Relaxed structures from a DFT study of the etch step (*Ge)2GeCl2 + Cl2(g) → (*Ge)GeCl3 + *GeCl (Cl2 breaking the Ge-Ge back bond; once the site has reacted with 1 Cl2) on Si0.5Ge0.5(100)-(2×1), with one Cl on each dimer atom

They can include metastable forms and reference structures, such as a clean host or a free molecule. Learned potentials proposed many of the starting structures, and made any amorphous part.

A slab (Cl10Ge28H16Si28), relaxed in r2SCAN+rVV10 with the first 32 atoms held:
82
Lattice="11.0667 0 0 0 11.0667 0 0 0 25" pbc="T T F"
H 3.596 0.844 6.008
H 9.13 0.837 6.005
H 4.705 1.918 6.013
H 10.255 1.961 6.027
H 0.814 3.578 6.035
H 6.37 3.603 6.013
H 1.926 4.693 6.019
H 7.489 4.716 6.039
H 9.122 6.337 6.039
H 3.593 6.367 6
H 4.722 7.495 6.027
H 10.248 7.492 6.04
H 0.82 9.111 6.042
H 6.348 9.117 6.04
H 1.931 10.231 6.012
H 7.464 10.232 6.009
Ge 2.767 0 6.954
Ge 8.3 0 6.954
Si 0 2.767 6.954
Ge 5.533 2.767 6.954
Ge 2.767 5.533 6.954
Si 8.3 5.533 6.954
Si 0 8.3 6.954
Si 5.533 8.3 6.954
Si 1.383 1.383 8.337
Ge 6.917 1.383 8.337
Si 4.15 4.15 8.337
Ge 9.683 4.15 8.337
Si 1.383 6.917 8.337
Si 6.917 6.917 8.337
Ge 4.15 9.683 8.337
Ge 9.683 9.683 8.337
Si 5.525 0.014 9.697
Si 2.73 2.805 9.698
Si 0.058 5.506 9.711
Ge 5.531 5.523 9.723
Ge 2.753 8.279 9.729
Si 8.27 8.276 9.662
Ge 0 0.049 9.752
Ge 8.33 2.753 9.775
Ge 9.662 6.881 11
Si 1.406 9.709 11.042
Ge 6.886 9.656 11.049
Ge 4.134 1.406 11.053
Si 6.933 4.155 11.074
Si 9.724 1.427 11.203
Si 1.373 4.13 11.17
Ge 4.14 6.901 11.206
Ge 0.04 8.283 12.342
Si 2.721 0.017 12.389
Si 8.223 5.566 12.392
Ge 5.633 2.747 12.469
Si 5.488 8.378 12.528
Ge 8.366 10.978 12.468
Si 11.047 2.809 12.621
Ge 2.794 5.443 12.67
Si 6.959 7.031 13.742
Si 4.025 9.734 13.816
Si 9.83 9.66 13.787
Ge 6.869 1.149 13.891
Si 1.428 1.36 13.865
Ge 9.511 4.261 13.939
Ge 1.275 6.907 13.947
Ge 4.376 4.091 14.064
Ge 8.812 7.917 15.018
Si 0.475 10.626 15.046
Si 4.979 0.326 15.135
Ge 2.168 8.873 15.088
Ge 3.32 2.159 15.156
Si 10.46 6.093 15.182
Ge 8.076 2.7 15.316
Si 5.79 5.705 15.251
Cl 4.366 6.68 16.328
Cl 6.289 2.728 16.686
Cl 7.325 5.523 16.657
Cl 9.561 2.393 16.83
Cl 8.259 8.705 16.956
Cl 5.334 10.624 16.994
Cl 0.036 10.83 17.026
Cl 10.939 5.724 17.135
Cl 2.704 2.579 17.187
Cl 2.373 8.671 17.244

A slab (Cl10Ge28H16Si28), relaxed in r2SCAN+rVV10 with the first 32 atoms held:
82
Lattice="11.0667 0 0 0 11.0667 0 0 0 25" pbc="T T F"
H 3.596 0.844 6.008
H 9.13 0.837 6.005
H 4.705 1.918 6.013
H 10.255 1.961 6.027
H 0.814 3.578 6.035
H 6.37 3.603 6.013
H 1.926 4.693 6.019
H 7.489 4.716 6.039
H 9.122 6.337 6.039
H 3.593 6.367 6
H 4.722 7.495 6.027
H 10.248 7.492 6.04
H 0.82 9.111 6.042
H 6.348 9.117 6.04
H 1.931 10.231 6.012
H 7.464 10.232 6.009
Ge 2.767 0 6.954
Ge 8.3 0 6.954
Si 0 2.767 6.954
Ge 5.533 2.767 6.954
Ge 2.767 5.533 6.954
Si 8.3 5.533 6.954
Si 0 8.3 6.954
Si 5.533 8.3 6.954
Si 1.383 1.383 8.337
Ge 6.917 1.383 8.337
Si 4.15 4.15 8.337
Ge 9.683 4.15 8.337
Si 1.383 6.917 8.337
Si 6.917 6.917 8.337
Ge 4.15 9.683 8.337
Ge 9.683 9.683 8.337
Si 2.751 2.791 9.648
Si 0.017 5.53 9.682
Ge 5.547 5.538 9.72
Ge 2.756 8.282 9.732
Si 8.258 8.296 9.707
Si 5.551 11.04 9.728
Ge 11.065 0.045 9.752
Ge 8.324 2.74 9.778
Ge 4.13 1.387 11.011
Si 1.366 4.13 11.017
Ge 9.644 6.885 11.042
Si 1.399 9.704 11.047
Si 6.947 4.167 11.07
Si 9.694 1.388 11.209
Ge 4.188 6.945 11.204
Ge 6.903 9.656 11.205
Si 0.112 2.733 12.448
Ge 5.501 2.856 12.396
Ge 11.018 8.382 12.37
Si 2.8 11.016 12.37
Ge 2.646 5.544 12.464
Si 8.312 5.453 12.452
Ge 8.294 0.047 12.672
Si 5.582 8.246 12.706
Si 1.406 1.242 13.753
Ge 4.012 4.138 13.84
Ge 9.893 4.197 13.821
Ge 1.319 7.034 13.855
Si 9.711 9.635 13.944
Si 4.155 9.78 13.885
Ge 6.784 1.552 13.985
Si 6.986 6.691 13.959
Ge 3.147 2.197 15.063
Si 10.677 6.055 15.147
Ge 8.845 7.718 15.132
Ge 2.252 8.925 15.083
Si 0.471 10.591 15.062
Si 4.964 0.529 15.166
Ge 8.364 2.987 15.283
Si 5.444 5.361 15.27
Cl 4.702 6.899 16.379
Cl 5.518 3.821 16.689
Cl 8.334 4.767 16.654
Cl 8.785 1.513 16.779
Cl 2.383 2.679 17.027
Cl 0.411 5.66 16.987
Cl 5.366 0.013 17.104
Cl 0.287 10.987 17.054
Cl 8.343 8.292 17.158
Cl 2.447 8.661 17.23

A slab (Cl10Ge28H16Si28), relaxed in r2SCAN+rVV10 with the first 32 atoms held:
82
Lattice="11.0667 0 0 0 11.0667 0 0 0 27.5" pbc="T T F"
H 3.596 0.844 6.008
H 9.13 0.837 6.005
H 4.705 1.918 6.013
H 10.255 1.961 6.027
H 0.814 3.578 6.035
H 6.37 3.603 6.013
H 1.926 4.693 6.019
H 7.489 4.716 6.039
H 9.122 6.337 6.039
H 3.593 6.367 6
H 4.722 7.495 6.027
H 10.248 7.492 6.04
H 0.82 9.111 6.042
H 6.348 9.117 6.04
H 1.931 10.231 6.012
H 7.464 10.232 6.009
Ge 2.767 0 6.954
Ge 8.3 0 6.954
Si 0 2.767 6.954
Ge 5.533 2.767 6.954
Ge 2.767 5.533 6.954
Si 8.3 5.533 6.954
Si 0 8.3 6.954
Si 5.533 8.3 6.954
Si 1.383 1.383 8.337
Ge 6.917 1.383 8.337
Si 4.15 4.15 8.337
Ge 9.683 4.15 8.337
Si 1.383 6.917 8.337
Si 6.917 6.917 8.337
Ge 4.15 9.683 8.337
Ge 9.683 9.683 8.337
Si 5.525 0.014 9.696
Si 2.73 2.805 9.698
Si 0.058 5.506 9.712
Ge 5.53 5.523 9.723
Ge 2.753 8.279 9.729
Si 8.271 8.276 9.662
Ge 0 0.049 9.752
Ge 8.33 2.753 9.775
Ge 9.661 6.88 11
Si 1.405 9.709 11.043
Ge 6.886 9.656 11.048
Ge 4.134 1.406 11.053
Si 6.933 4.155 11.074
Si 9.724 1.427 11.203
Si 1.373 4.131 11.171
Ge 4.14 6.901 11.206
Ge 0.04 8.283 12.342
Si 2.72 0.017 12.389
Si 8.221 5.567 12.392
Ge 5.634 2.747 12.469
Si 5.488 8.379 12.527
Ge 8.366 10.978 12.467
Si 11.047 2.81 12.622
Ge 2.795 5.443 12.671
Si 6.957 7.032 13.743
Si 4.026 9.736 13.815
Si 9.829 9.659 13.786
Ge 6.871 1.148 13.891
Si 1.428 1.361 13.867
Ge 9.511 4.263 13.939
Ge 1.276 6.908 13.949
Ge 4.377 4.09 14.063
Ge 8.81 7.918 15.018
Si 0.474 10.625 15.045
Si 4.981 0.326 15.135
Ge 2.169 8.875 15.088
Ge 3.322 2.159 15.157
Si 10.459 6.094 15.183
Ge 8.08 2.699 15.316
Si 5.787 5.705 15.251
Cl 4.358 6.674 16.327
Cl 6.297 2.725 16.688
Cl 7.32 5.525 16.658
Cl 9.57 2.399 16.827
Cl 8.257 8.705 16.957
Cl 5.335 10.624 16.993
Cl 0.028 10.825 17.024
Cl 10.938 5.729 17.136
Cl 2.708 2.577 17.189
Cl 2.378 8.678 17.244

A slab (Cl12Ge28H16Si28), relaxed in r2SCAN+rVV10 with the first 32 atoms held:
84
Lattice="11.0667 0 0 0 11.0667 0 0 0 27.5" pbc="T T F"
H 3.596 0.844 6.008
H 9.13 0.837 6.005
H 4.705 1.918 6.013
H 10.255 1.961 6.027
H 0.814 3.578 6.035
H 6.37 3.603 6.013
H 1.926 4.693 6.019
H 7.489 4.716 6.039
H 9.122 6.337 6.039
H 3.593 6.367 6
H 4.722 7.495 6.027
H 10.248 7.492 6.04
H 0.82 9.111 6.042
H 6.348 9.117 6.04
H 1.931 10.231 6.012
H 7.464 10.232 6.009
Ge 2.767 0 6.954
Ge 8.3 0 6.954
Si 0 2.767 6.954
Ge 5.533 2.767 6.954
Ge 2.767 5.533 6.954
Si 8.3 5.533 6.954
Si 0 8.3 6.954
Si 5.533 8.3 6.954
Si 1.383 1.383 8.337
Ge 6.917 1.383 8.337
Si 4.15 4.15 8.337
Ge 9.683 4.15 8.337
Si 1.383 6.917 8.337
Si 6.917 6.917 8.337
Ge 4.15 9.683 8.337
Ge 9.683 9.683 8.337
Si 5.524 0.014 9.696
Si 2.729 2.805 9.697
Si 0.058 5.506 9.712
Ge 5.531 5.524 9.722
Ge 2.753 8.279 9.73
Si 8.27 8.276 9.661
Ge 0 0.049 9.752
Ge 8.332 2.752 9.776
Ge 9.662 6.882 10.998
Si 1.405 9.71 11.043
Ge 6.887 9.658 11.048
Ge 4.131 1.405 11.051
Si 6.934 4.155 11.073
Si 9.725 1.426 11.205
Si 1.372 4.129 11.17
Ge 4.141 6.901 11.206
Ge 0.038 8.286 12.342
Si 2.719 0.019 12.391
Si 8.223 5.57 12.39
Ge 5.632 2.745 12.463
Si 5.489 8.381 12.525
Ge 8.367 10.977 12.469
Si 11.049 2.808 12.623
Ge 2.794 5.441 12.669
Si 6.958 7.033 13.74
Si 4.027 9.736 13.814
Si 9.829 9.658 13.794
Ge 6.869 1.152 13.887
Si 1.428 1.359 13.874
Ge 9.509 4.262 13.935
Ge 1.278 6.909 13.943
Ge 4.375 4.083 14.059
Ge 8.809 7.914 15.025
Si 4.984 0.324 15.135
Ge 2.172 8.874 15.088
Si 0.475 10.622 15.054
Ge 3.324 2.156 15.164
Si 5.781 5.703 15.238
Si 10.462 6.093 15.174
Ge 8.083 2.697 15.311
Cl 4.348 6.669 16.311
Cl 6.335 2.701 16.722
Cl 7.3 5.517 16.65
Cl 9.618 2.372 16.769
Cl 8.269 8.683 16.975
Cl 5.346 10.609 16.987
Cl 0.036 10.802 17.038
Cl 10.988 5.727 17.123
Cl 2.714 2.58 17.195
Cl 2.389 8.674 17.242
Cl 9.026 4.757 19.529
Cl 7.623 3.882 20.644

A slab (Cl12Ge28H16Si28), relaxed in r2SCAN+rVV10 with the first 32 atoms held:
84
Lattice="11.0667 0 0 0 11.0667 0 0 0 27.5" pbc="T T F"
H 3.596 0.844 6.008
H 9.13 0.837 6.006
H 4.704 1.918 6.013
H 10.255 1.961 6.027
H 0.814 3.578 6.035
H 6.37 3.603 6.013
H 1.926 4.693 6.019
H 7.489 4.716 6.039
H 9.122 6.337 6.039
H 3.593 6.368 6
H 4.722 7.494 6.027
H 10.248 7.492 6.04
H 0.82 9.111 6.042
H 6.348 9.117 6.04
H 1.931 10.231 6.012
H 7.464 10.232 6.009
Ge 2.767 0 6.954
Ge 8.3 0 6.954
Si 0 2.767 6.954
Ge 5.533 2.767 6.954
Ge 2.767 5.533 6.954
Si 8.3 5.533 6.954
Si 0 8.3 6.954
Si 5.533 8.3 6.954
Si 1.383 1.383 8.337
Ge 6.917 1.383 8.337
Si 4.15 4.15 8.337
Ge 9.683 4.15 8.337
Si 1.383 6.917 8.337
Si 6.917 6.917 8.337
Ge 4.15 9.683 8.337
Ge 9.683 9.683 8.337
Si 5.552 0.002 9.708
Si 2.795 2.776 9.653
Si 0.043 5.527 9.684
Ge 5.534 5.519 9.726
Ge 2.738 8.284 9.732
Si 8.256 8.301 9.704
Ge 11.031 0.054 9.756
Ge 8.318 2.739 9.782
Si 1.459 4.157 11
Ge 9.629 6.855 11.027
Si 1.348 9.694 11.034
Ge 4.17 1.381 11.064
Si 6.895 4.105 11.09
Si 9.673 1.404 11.238
Ge 4.174 6.939 11.191
Ge 6.925 9.742 11.157
Si 2.732 11.032 12.331
Si 0.151 2.788 12.351
Si 8.198 5.473 12.411
Ge 10.988 8.343 12.375
Ge 5.593 2.757 12.564
Ge 2.748 5.495 12.563
Si 5.531 8.384 12.556
Ge 8.284 0.047 12.757
Si 1.411 1.321 13.716
Ge 9.91 4.287 13.662
Ge 1.298 6.981 13.849
Si 6.948 6.954 13.764
Si 4.012 9.724 13.798
Ge 4.185 4.112 13.99
Si 9.735 9.644 13.968
Ge 6.73 1.329 14.28
Si 0.48 10.667 15.028
Ge 3.133 2.211 15.122
Cl 9.72 2.566 15.082
Si 5.685 5.583 15.146
Si 10.597 6.056 15.092
Ge 8.82 7.73 15.099
Ge 2.146 8.879 15.064
Si 4.726 0.341 15.214
Cl 7.322 4.705 16.063
Cl 4.659 6.602 16.573
Ge 7.431 1.868 16.693
Cl 0.179 0.128 16.974
Cl 2.313 2.837 17.014
Cl 10.971 5.407 16.978
Cl 4.645 10.463 17.032
Cl 7.886 10.834 17.008
Cl 8.306 7.805 17.197
Cl 2.082 8.339 17.167
Cl 5.552 2.415 17.663
Cl 8.792 2.726 18.145
